Relaxed structures from a DFT study of the gas-phase ligand exchange NbF5 + SiH3N(CH3)2 → Nb(N(CH3)2)F4 + SiH3F

They can include metastable forms and fragments. Learned potentials proposed many of the starting structures.

The reactants' complex (2 C, 5 F, 9 H, 1 N, 1 Nb and 1 Si atoms, singlet), relaxed in ωB97X-D3(BJ):
19
pbc="F F F"
Nb -1.568 1.213 0.134
F -1.421 0.795 1.957
F -2.533 -0.368 -0.161
F -0.251 2.534 0.321
F -1.29 1.304 -1.728
F -3.027 2.337 0.262
C 1.395 0.309 0.885
H 2.233 -0.408 0.911
H 1.744 1.263 0.471
H 1.038 0.48 1.91
N 0.285 -0.233 0.054
C -0.087 -1.575 0.58
H -0.497 -1.471 1.595
H -0.849 -2.032 -0.061
H 0.802 -2.226 0.617
Si 0.87 -0.421 -1.635
H 1.327 0.891 -2.129
H -0.199 -1.039 -2.442
H 2.028 -1.351 -1.54
